Relaxed structures: Fm-3m Ag(100) on Pnma CuSbS2(001)

8 cells of Ag(100) on 3 of CuSbS2(001), with [011] along [100]; the film is strained by +4.7% and −2.1% in the plane and −1.7% along its normal. The learned potential PET-MAD placed the film on the substrate, for up to three pairs of terminations. DFT then relaxed up to 6 Å on each side of the interface, with the rest of the substrate held and the rest of the film rigid, and the same atoms of each slab alone.

The interface (Ag48Cu24S48Sb24), relaxed in r2SCAN+rVV10:
144
Lattice="0 6.0424 0 -11.3064 0 0 0 0 53.76" pbc="T T F"
Sb -10.359 4.495 7.349
Sb -6.59 4.495 7.349
Sb -2.821 4.495 7.349
S -10.359 0.781 7.728
S -6.591 0.781 7.728
S -2.822 0.781 7.728
Cu -8.473 1.495 8.796
Cu -4.704 1.495 8.796
Cu -0.935 1.495 8.796
S -8.476 3.757 8.926
S -4.707 3.757 8.926
S -0.938 3.757 8.926
S -8.484 0.765 10.962
S -4.715 0.765 10.962
S -0.946 0.765 10.962
Cu -8.481 4.528 11.061
Cu -4.712 4.528 11.061
Cu -0.943 4.528 11.061
S -10.364 3.774 12.12
S -6.595 3.774 12.12
S -2.827 3.774 12.12
Sb -10.364 1.37 12.604
Sb -6.595 1.37 12.604
Sb -2.827 1.37 12.604
Sb -8.48 4.672 14.437
Sb -4.711 4.672 14.437
Sb -0.942 4.672 14.437
S -8.48 2.269 14.921
S -4.711 2.269 14.921
S -0.942 2.269 14.921
Cu -10.364 1.515 16.005
Cu -6.595 1.515 16.005
Cu -2.827 1.515 16.005
S -10.364 5.284 16.091
S -6.595 5.284 16.091
S -2.827 5.284 16.091
S -10.364 2.263 18.157
S -6.595 2.263 18.157
S -2.827 2.263 18.157
Cu -10.364 4.536 18.244
Cu -6.595 4.536 18.244
Cu -2.827 4.536 18.244
S -8.48 5.29 19.327
S -4.711 5.29 19.327
S -0.942 5.29 19.327
Sb -8.48 1.651 19.811
Sb -4.711 1.651 19.811
Sb -0.942 1.651 19.811
Sb -10.364 4.391 21.644
Sb -6.595 4.391 21.644
Sb -2.827 4.391 21.644
S -10.364 0.752 22.129
S -6.595 0.752 22.129
S -2.827 0.752 22.129
Cu -8.48 1.506 23.212
Cu -4.711 1.506 23.212
Cu -0.942 1.506 23.212
S -8.48 3.78 23.298
S -4.711 3.78 23.298
S -0.942 3.78 23.298
S -8.48 0.758 25.365
S -4.711 0.758 25.365
S -0.942 0.758 25.365
Cu -8.48 4.527 25.451
Cu -4.711 4.527 25.451
Cu -0.942 4.527 25.451
S -10.364 3.774 26.535
S -6.595 3.774 26.535
S -2.827 3.774 26.535
Sb -10.364 1.37 27.019
Sb -6.595 1.37 27.019
Sb -2.827 1.37 27.019
Sb -8.48 4.672 28.852
Sb -4.711 4.672 28.852
Sb -0.942 4.672 28.852
S -8.48 2.269 29.336
S -4.711 2.269 29.336
S -0.942 2.269 29.336
Cu -10.364 1.496 30.373
Cu -6.587 1.521 30.399
Cu -2.834 1.52 30.399
S -10.364 5.266 30.539
S -6.604 5.295 30.514
S -2.818 5.295 30.515
S -10.371 2.281 32.464
S -6.62 2.33 32.489
S -2.814 2.33 32.489
Cu -10.367 4.508 32.73
Cu -6.603 4.577 32.703
Cu -2.825 4.576 32.705
S -4.714 5.315 33.79
Sb -4.716 1.718 33.914
S -8.49 5.186 33.904
S -0.938 5.181 33.91
Sb -8.718 1.548 34.273
Sb -0.713 1.542 34.281
Ag -10.385 5.131 36.416
Ag -7.559 5.139 36.423
Ag -1.905 5.141 36.423
Ag -4.731 5.155 36.389
Ag -10.378 2.1 36.564
Ag -4.73 2.205 36.599
Ag -1.962 2.189 36.649
Ag -7.497 2.19 36.654
Ag -8.968 0.582 38.512
Ag -6.138 0.582 38.484
Ag -3.323 0.582 38.484
Ag -0.493 0.584 38.511
Ag -8.99 3.696 38.5
Ag -6.14 3.74 38.512
Ag -3.32 3.738 38.511
Ag -0.473 3.694 38.499
Ag -10.384 2.143 40.485
Ag -7.553 2.151 40.479
Ag -4.731 2.152 40.473
Ag -1.909 2.151 40.48
Ag -10.385 5.167 40.533
Ag -7.556 5.171 40.532
Ag -4.731 5.182 40.535
Ag -1.906 5.171 40.531
Ag -8.971 0.64 42.496
Ag -6.145 0.64 42.496
Ag -3.318 0.64 42.496
Ag -0.491 0.64 42.496
Ag -8.971 3.661 42.496
Ag -6.145 3.661 42.496
Ag -3.318 3.661 42.496
Ag -0.491 3.661 42.496
Ag -10.389 2.149 44.51
Ag -7.562 2.149 44.51
Ag -4.736 2.149 44.51
Ag -1.909 2.149 44.51
Ag -10.389 5.17 44.51
Ag -7.562 5.17 44.51
Ag -4.736 5.17 44.51
Ag -1.909 5.17 44.51
Ag -8.976 0.639 46.476
Ag -6.15 0.639 46.476
Ag -3.323 0.639 46.476
Ag -0.496 0.639 46.476
Ag -8.976 3.66 46.476
Ag -6.15 3.66 46.476
Ag -3.323 3.66 46.476
Ag -0.496 3.66 46.476

The strained slab of Fm-3m Ag(100) alone (Ag48), relaxed in r2SCAN+rVV10:
48
Lattice="0 6.0424 0 -11.3064 0 0 0 0 23.04" pbc="T T F"
Ag -10.392 2.161 6.538
Ag -7.565 2.161 6.538
Ag -4.739 2.161 6.538
Ag -1.912 2.161 6.538
Ag -10.392 5.182 6.538
Ag -7.565 5.182 6.538
Ag -4.739 5.182 6.538
Ag -1.912 5.182 6.538
Ag -8.978 0.649 8.504
Ag -6.151 0.649 8.504
Ag -3.325 0.649 8.504
Ag -0.498 0.649 8.504
Ag -8.978 3.671 8.504
Ag -6.151 3.671 8.504
Ag -3.325 3.671 8.504
Ag -0.498 3.671 8.504
Ag -10.39 2.159 10.518
Ag -7.563 2.159 10.518
Ag -4.737 2.159 10.518
Ag -1.91 2.159 10.518
Ag -10.39 5.181 10.518
Ag -7.563 5.181 10.518
Ag -4.737 5.181 10.518
Ag -1.91 5.181 10.518
Ag -8.975 0.649 12.522
Ag -6.148 0.649 12.522
Ag -3.321 0.649 12.522
Ag -0.495 0.649 12.522
Ag -8.975 3.67 12.522
Ag -6.148 3.67 12.522
Ag -3.321 3.67 12.522
Ag -0.495 3.67 12.522
Ag -10.392 2.158 14.536
Ag -7.566 2.158 14.536
Ag -4.739 2.158 14.536
Ag -1.913 2.158 14.536
Ag -10.392 5.179 14.536
Ag -7.566 5.179 14.536
Ag -4.739 5.179 14.536
Ag -1.913 5.179 14.536
Ag -8.98 0.648 16.502
Ag -6.153 0.648 16.502
Ag -3.327 0.648 16.502
Ag -0.5 0.648 16.502
Ag -8.98 3.669 16.502
Ag -6.153 3.669 16.502
Ag -3.327 3.669 16.502
Ag -0.5 3.669 16.502

The interface (Ag48Cu24S48Sb24), relaxed in r2SCAN+rVV10:
144
Lattice="0 6.0424 0 -11.3064 0 0 0 0 51.84" pbc="T T F"
S -10.365 2.344 6.52
S -6.596 2.344 6.52
S -2.828 2.344 6.52
Cu -10.361 4.447 7.185
Cu -6.593 4.447 7.185
Cu -2.824 4.447 7.185
S -8.477 5.472 7.611
S -4.709 5.472 7.611
S -0.94 5.472 7.611
Sb -8.48 1.808 8.162
Sb -4.711 1.808 8.162
Sb -0.942 1.808 8.162
Sb -10.367 4.441 10.144
Sb -6.598 4.441 10.144
Sb -2.829 4.441 10.144
S -10.364 0.787 10.605
S -6.596 0.787 10.605
S -2.827 0.787 10.605
Cu -8.48 1.506 11.67
Cu -4.711 1.506 11.67
Cu -0.942 1.506 11.67
S -8.48 3.78 11.757
S -4.711 3.78 11.757
S -0.942 3.78 11.757
S -8.48 0.758 13.823
S -4.711 0.758 13.823
S -0.942 0.758 13.823
Cu -8.48 4.527 13.909
Cu -4.711 4.527 13.909
Cu -0.942 4.527 13.909
S -10.364 3.774 14.993
S -6.595 3.774 14.993
S -2.827 3.774 14.993
Sb -10.364 1.37 15.477
Sb -6.595 1.37 15.477
Sb -2.827 1.37 15.477
Sb -8.48 4.672 17.31
Sb -4.711 4.672 17.31
Sb -0.942 4.672 17.31
S -8.48 2.269 17.794
S -4.711 2.269 17.794
S -0.942 2.269 17.794
Cu -10.364 1.515 18.878
Cu -6.595 1.515 18.878
Cu -2.827 1.515 18.878
S -10.364 5.284 18.964
S -6.595 5.284 18.964
S -2.827 5.284 18.964
S -10.364 2.263 21.031
S -6.595 2.263 21.031
S -2.827 2.263 21.031
Cu -10.364 4.536 21.117
Cu -6.595 4.536 21.117
Cu -2.827 4.536 21.117
S -8.48 5.29 22.2
S -4.711 5.29 22.2
S -0.942 5.29 22.2
Sb -8.48 1.651 22.685
Sb -4.711 1.651 22.685
Sb -0.942 1.651 22.685
Sb -10.364 4.391 24.518
Sb -6.595 4.391 24.518
Sb -2.827 4.391 24.518
S -10.364 0.752 25.002
S -6.595 0.752 25.002
S -2.827 0.752 25.002
Cu -8.48 1.506 26.085
Cu -4.711 1.506 26.085
Cu -0.942 1.506 26.085
S -8.48 3.78 26.172
S -4.711 3.78 26.172
S -0.942 3.78 26.172
S -8.48 0.758 28.238
S -4.711 0.758 28.238
S -0.942 0.758 28.238
Cu -8.48 4.527 28.325
Cu -4.711 4.527 28.325
Cu -0.942 4.527 28.325
S -10.372 3.783 29.362
S -6.589 3.782 29.362
S -2.827 3.767 29.38
Sb -10.354 1.397 29.915
Sb -6.606 1.398 29.916
Sb -2.826 1.375 29.851
Sb -8.484 4.807 31.583
Sb -4.749 4.739 31.666
Sb -0.91 4.74 31.665
S -8.49 2.387 32.094
S -4.841 2.392 32.41
S -0.826 2.393 32.405
Cu -2.833 1.649 33.099
S -10.34 5.399 33.33
S -6.625 5.396 33.328
S -2.83 5.367 33.294
Cu -6.849 1.706 33.546
Cu -10.142 1.711 33.552
Ag -8.525 3.334 35.305
Ag -0.02 3.423 35.348
Ag -2.869 3.462 35.338
Ag -5.723 3.434 35.351
Ag -8.517 0.508 35.459
Ag -5.659 0.509 35.566
Ag -0.077 0.506 35.553
Ag -2.87 0.56 35.575
Ag -9.937 2.009 37.434
Ag -7.11 2.013 37.435
Ag -4.28 2.061 37.443
Ag -1.46 2.056 37.441
Ag -9.918 4.948 37.389
Ag -7.132 4.949 37.394
Ag -4.292 4.953 37.413
Ag -1.446 4.953 37.409
Ag -8.525 0.464 39.393
Ag -5.698 0.465 39.394
Ag -2.871 0.47 39.395
Ag -0.044 0.464 39.394
Ag -8.525 3.49 39.434
Ag -5.704 3.505 39.443
Ag -0.038 3.503 39.441
Ag -2.87 3.512 39.452
Ag -9.938 1.985 41.412
Ag -7.111 1.985 41.412
Ag -4.284 1.985 41.412
Ag -1.458 1.985 41.412
Ag -9.938 5.006 41.412
Ag -7.111 5.006 41.412
Ag -4.284 5.006 41.412
Ag -1.458 5.006 41.412
Ag -8.529 0.473 43.426
Ag -5.702 0.473 43.426
Ag -2.875 0.473 43.426
Ag -0.049 0.473 43.426
Ag -8.529 3.494 43.426
Ag -5.702 3.494 43.426
Ag -2.875 3.494 43.426
Ag -0.049 3.494 43.426
Ag -9.943 1.984 45.391
Ag -7.116 1.984 45.391
Ag -4.29 1.984 45.391
Ag -1.463 1.984 45.391
Ag -9.943 5.006 45.391
Ag -7.116 5.006 45.391
Ag -4.29 5.006 45.391
Ag -1.463 5.006 45.391
